Relaxed structures from a DFT study of CH2CHCHC adsorbed on Mo(110)

They can include metastable forms and reference structures, such as a clean host or a free molecule. Learned potentials proposed many of the starting structures, and made any amorphous part.

A slab (C4H4Mo64), relaxed in rev-vdW-DF2 with the first 32 atoms held:
72
Lattice="10.9074 0 0 -3.6358 10.2836 0 0 0 22.5" pbc="T T F"
Mo 0 0 6
Mo 2.727 0 6
Mo 5.454 0 6
Mo 8.181 0 6
Mo -0.909 2.571 6
Mo 1.818 2.571 6
Mo 4.545 2.571 6
Mo 7.272 2.571 6
Mo -1.818 5.142 6
Mo 0.909 5.142 6
Mo 3.636 5.142 6
Mo 6.363 5.142 6
Mo -2.727 7.713 6
Mo 0 7.713 6
Mo 2.727 7.713 6
Mo 5.454 7.713 6
Mo 0.909 1.285 8.226
Mo 3.636 1.285 8.226
Mo 6.363 1.285 8.226
Mo 9.089 1.285 8.226
Mo 0 3.856 8.226
Mo 2.727 3.856 8.226
Mo 5.454 3.856 8.226
Mo 8.181 3.856 8.226
Mo -0.909 6.427 8.226
Mo 1.818 6.427 8.226
Mo 4.545 6.427 8.226
Mo 7.272 6.427 8.226
Mo -1.818 8.998 8.226
Mo 0.909 8.998 8.226
Mo 3.636 8.998 8.226
Mo 6.363 8.998 8.226
Mo 0.013 0 10.45
Mo 8.202 0.035 10.429
Mo 0.891 5.105 10.421
Mo -0.905 2.568 10.47
Mo 1.827 2.565 10.46
Mo 4.552 2.564 10.473
Mo 7.279 2.594 10.452
Mo 3.625 5.148 10.48
Mo 6.346 5.15 10.468
Mo 9.081 5.14 10.47
Mo -0.005 7.679 10.452
Mo 2.713 7.709 10.459
Mo 5.439 7.726 10.48
Mo 8.176 7.712 10.457
Mo -0.892 10.275 10.47
Mo 1.842 10.278 10.475
Mo 0.951 1.278 12.608
Mo 3.647 1.307 12.635
Mo 9.125 1.29 12.573
Mo 8.157 3.836 12.592
Mo 0.019 3.871 12.591
Mo 2.74 3.859 12.609
Mo 5.435 3.863 12.61
Mo -0.903 6.409 12.585
Mo 7.252 6.434 12.606
Mo -1.842 9.007 12.594
Mo 0.892 8.962 12.645
Mo 6.392 9.005 12.619
Mo 6.331 1.217 12.666
Mo 1.829 6.425 12.675
Mo 4.574 6.407 12.654
Mo 3.751 9.067 12.702
C 2.456 7.846 13.974
C 4.973 0.262 14.385
H 0.693 9.613 14.578
C 2.77 10.193 14.708
C 3.114 8.777 14.828
H 4.525 1.007 15.068
H 6.961 0.585 15.368
H 3.847 8.476 15.585

A slab (C4H4Mo64), relaxed in rev-vdW-DF2 with the first 32 atoms held:
72
Lattice="10.9074 0 0 -3.6358 10.2836 0 0 0 22.5" pbc="T T F"
Mo 0 0 6
Mo 2.727 0 6
Mo 5.454 0 6
Mo 8.181 0 6
Mo -0.909 2.571 6
Mo 1.818 2.571 6
Mo 4.545 2.571 6
Mo 7.272 2.571 6
Mo -1.818 5.142 6
Mo 0.909 5.142 6
Mo 3.636 5.142 6
Mo 6.363 5.142 6
Mo -2.727 7.713 6
Mo 0 7.713 6
Mo 2.727 7.713 6
Mo 5.454 7.713 6
Mo 0.909 1.285 8.226
Mo 3.636 1.285 8.226
Mo 6.363 1.285 8.226
Mo 9.089 1.285 8.226
Mo 0 3.856 8.226
Mo 2.727 3.856 8.226
Mo 5.454 3.856 8.226
Mo 8.181 3.856 8.226
Mo -0.909 6.427 8.226
Mo 1.818 6.427 8.226
Mo 4.545 6.427 8.226
Mo 7.272 6.427 8.226
Mo -1.818 8.998 8.226
Mo 0.909 8.998 8.226
Mo 3.636 8.998 8.226
Mo 6.363 8.998 8.226
Mo 2.751 0.031 10.431
Mo 6.334 5.095 10.403
Mo 0.027 0.011 10.457
Mo 1.814 2.585 10.473
Mo 4.545 2.565 10.462
Mo 7.28 2.556 10.456
Mo 9.996 2.574 10.463
Mo 3.624 5.132 10.46
Mo 9.081 5.145 10.472
Mo 0.891 5.16 10.483
Mo -0.008 7.724 10.475
Mo 2.735 7.709 10.482
Mo 5.463 7.691 10.464
Mo 8.176 7.722 10.455
Mo 1.832 10.282 10.46
Mo 4.575 10.263 10.488
Mo 0.915 1.303 12.587
Mo 3.64 1.293 12.589
Mo 6.369 1.285 12.608
Mo 9.096 1.305 12.606
Mo 8.2 3.827 12.612
Mo -0.019 3.89 12.603
Mo 2.739 3.876 12.604
Mo 5.455 3.857 12.585
Mo 7.254 6.302 12.584
Mo 4.609 6.433 12.638
Mo 1.773 6.459 12.6
Mo 0.934 8.995 12.621
Mo 3.616 9.023 12.629
Mo -1.741 9.063 12.609
Mo -0.956 6.484 12.708
Mo 6.422 9.018 12.755
C 8.054 7.664 13.873
C 5.01 8.113 14.392
H 5.011 7.007 14.668
H 4.048 8.553 14.776
C 7.529 8.58 14.835
C 6.134 8.874 14.981
H -2.704 9.224 15.419
H 5.871 9.714 15.628

A slab (C4H4Mo64), relaxed in rev-vdW-DF2 with the first 32 atoms held:
72
Lattice="10.9074 0 0 -3.6358 10.2836 0 0 0 22.5" pbc="T T F"
Mo 0 0 6
Mo 2.727 0 6
Mo 5.454 0 6
Mo 8.181 0 6
Mo -0.909 2.571 6
Mo 1.818 2.571 6
Mo 4.545 2.571 6
Mo 7.272 2.571 6
Mo -1.818 5.142 6
Mo 0.909 5.142 6
Mo 3.636 5.142 6
Mo 6.363 5.142 6
Mo -2.727 7.713 6
Mo 0 7.713 6
Mo 2.727 7.713 6
Mo 5.454 7.713 6
Mo 0.909 1.285 8.226
Mo 3.636 1.285 8.226
Mo 6.363 1.285 8.226
Mo 9.089 1.285 8.226
Mo 0 3.856 8.226
Mo 2.727 3.856 8.226
Mo 5.454 3.856 8.226
Mo 8.181 3.856 8.226
Mo -0.909 6.427 8.226
Mo 1.818 6.427 8.226
Mo 4.545 6.427 8.226
Mo 7.272 6.427 8.226
Mo -1.818 8.998 8.226
Mo 0.909 8.998 8.226
Mo 3.636 8.998 8.226
Mo 6.363 8.998 8.226
Mo 8.198 0.037 10.421
Mo 0.888 5.107 10.429
Mo 0.008 0.002 10.47
Mo 1.81 2.548 10.452
Mo 4.537 2.577 10.474
Mo 7.262 2.577 10.46
Mo 9.995 2.574 10.47
Mo 3.611 5.147 10.475
Mo 9.077 5.142 10.45
Mo 6.345 5.151 10.47
Mo -2.722 7.714 10.457
Mo 0.015 7.7 10.48
Mo 2.74 7.716 10.459
Mo 5.459 7.747 10.453
Mo -0.892 10.276 10.468
Mo 1.829 10.278 10.48
Mo 0.932 1.306 12.592
Mo 3.654 1.279 12.61
Mo 6.349 1.283 12.609
Mo 9.071 1.271 12.591
Mo 5.443 3.834 12.635
Mo -0.035 3.852 12.573
Mo 8.138 3.863 12.608
Mo -0.939 6.42 12.619
Mo 7.295 6.418 12.594
Mo 4.56 6.463 12.645
Mo -1.798 8.992 12.606
Mo 6.357 9.017 12.585
Mo 2.758 3.924 12.665
Mo 1.702 6.359 12.702
Mo 0.88 9.019 12.653
Mo 3.625 9.001 12.676
C 2.999 7.579 13.974
C 4.115 4.878 14.383
H 4.76 5.809 14.579
C 2.681 5.232 14.705
C 2.339 6.649 14.827
H 4.563 4.132 15.066
H 2.125 4.557 15.366
H 1.61 6.95 15.587

A slab (C4H4Mo64), relaxed in rev-vdW-DF2 with the first 32 atoms held:
72
Lattice="10.9074 0 0 -3.6358 10.2836 0 0 0 22.5" pbc="T T F"
Mo 0 0 6
Mo 2.727 0 6
Mo 5.454 0 6
Mo 8.181 0 6
Mo -0.909 2.571 6
Mo 1.818 2.571 6
Mo 4.545 2.571 6
Mo 7.272 2.571 6
Mo -1.818 5.142 6
Mo 0.909 5.142 6
Mo 3.636 5.142 6
Mo 6.363 5.142 6
Mo -2.727 7.713 6
Mo 0 7.713 6
Mo 2.727 7.713 6
Mo 5.454 7.713 6
Mo 0.909 1.285 8.226
Mo 3.636 1.285 8.226
Mo 6.363 1.285 8.226
Mo 9.089 1.285 8.226
Mo 0 3.856 8.226
Mo 2.727 3.856 8.226
Mo 5.454 3.856 8.226
Mo 8.181 3.856 8.226
Mo -0.909 6.427 8.226
Mo 1.818 6.427 8.226
Mo 4.545 6.427 8.226
Mo 7.272 6.427 8.226
Mo -1.818 8.998 8.226
Mo 0.909 8.998 8.226
Mo 3.636 8.998 8.226
Mo 6.363 8.998 8.226
Mo 1.838 2.59 10.433
Mo 5.443 7.679 10.437
Mo 2.721 0.004 10.473
Mo 5.454 0.001 10.45
Mo -0.892 2.557 10.488
Mo 4.552 2.573 10.468
Mo 7.273 2.571 10.459
Mo 0.91 5.137 10.468
Mo 3.643 5.143 10.464
Mo 6.36 5.141 10.462
Mo 9.087 5.14 10.453
Mo -0.007 7.709 10.451
Mo 2.723 7.71 10.469
Mo 8.167 7.715 10.48
Mo 4.544 10.275 10.473
Mo 7.25 10.265 10.454
Mo 3.719 1.234 12.617
Mo 6.353 1.286 12.621
Mo 2.726 3.827 12.612
Mo 5.451 3.849 12.608
Mo -0.059 3.878 12.625
Mo 8.178 3.852 12.611
Mo -0.897 6.403 12.617
Mo 1.805 6.437 12.586
Mo 4.563 6.426 12.598
Mo 7.263 6.452 12.604
Mo -1.736 8.945 12.609
Mo 0.901 9.001 12.62
Mo 3.633 8.997 12.585
Mo 1.011 1.29 12.679
Mo 9.046 1.336 12.688
Mo 6.351 9.018 12.66
C 10.38 0.364 13.973
C 1.181 2.961 14.391
H 2.024 3.64 14.709
C 0.645 0.449 14.785
H 0.229 3.41 14.804
C 1.495 1.595 14.868
H -2.586 9.819 15.255
H 2.446 1.465 15.398

A slab (C4H4Mo64), relaxed in rev-vdW-DF2 with the first 32 atoms held:
72
Lattice="10.9074 0 0 -3.6358 10.2836 0 0 0 22.5" pbc="T T F"
Mo 0 0 6
Mo 2.727 0 6
Mo 5.454 0 6
Mo 8.181 0 6
Mo -0.909 2.571 6
Mo 1.818 2.571 6
Mo 4.545 2.571 6
Mo 7.272 2.571 6
Mo -1.818 5.142 6
Mo 0.909 5.142 6
Mo 3.636 5.142 6
Mo 6.363 5.142 6
Mo -2.727 7.713 6
Mo 0 7.713 6
Mo 2.727 7.713 6
Mo 5.454 7.713 6
Mo 0.909 1.285 8.226
Mo 3.636 1.285 8.226
Mo 6.363 1.285 8.226
Mo 9.089 1.285 8.226
Mo 0 3.856 8.226
Mo 2.727 3.856 8.226
Mo 5.454 3.856 8.226
Mo 8.181 3.856 8.226
Mo -0.909 6.427 8.226
Mo 1.818 6.427 8.226
Mo 4.545 6.427 8.226
Mo 7.272 6.427 8.226
Mo -1.818 8.998 8.226
Mo 0.909 8.998 8.226
Mo 3.636 8.998 8.226
Mo 6.363 8.998 8.226
Mo -0.901 2.592 10.431
Mo 0.934 5.172 10.43
Mo 4.528 10.238 10.422
Mo 0.001 0.013 10.46
Mo 2.724 0.006 10.462
Mo 1.819 2.58 10.488
Mo 4.547 2.57 10.458
Mo 7.279 2.568 10.46
Mo -1.805 5.138 10.489
Mo 3.643 5.141 10.474
Mo 6.378 5.134 10.458
Mo -0.006 7.717 10.465
Mo 2.715 7.707 10.465
Mo 5.455 7.703 10.47
Mo 8.167 7.723 10.474
Mo 1.817 10.277 10.467
Mo 0.952 1.308 12.621
Mo 3.644 1.282 12.611
Mo 6.335 1.307 12.598
Mo 9.059 1.255 12.568
Mo 5.492 3.837 12.611
Mo 2.718 3.858 12.61
Mo 8.164 3.889 12.647
Mo -0.896 6.411 12.609
Mo 1.798 6.418 12.602
Mo 4.57 6.388 12.578
Mo 7.273 6.417 12.613
Mo -1.822 9.019 12.584
Mo 0.92 9.001 12.61
Mo 3.635 9.028 12.646
Mo -0.014 3.832 12.704
Mo 6.323 8.989 12.728
C -0.827 2.493 13.996
C 9.644 0.117 14.612
C 9.309 1.547 14.749
C 5.085 9.265 14.67
H 4.01 9.559 14.804
H 7.066 10.164 14.851
H 5.345 8.426 15.325
H 8.513 1.845 15.442
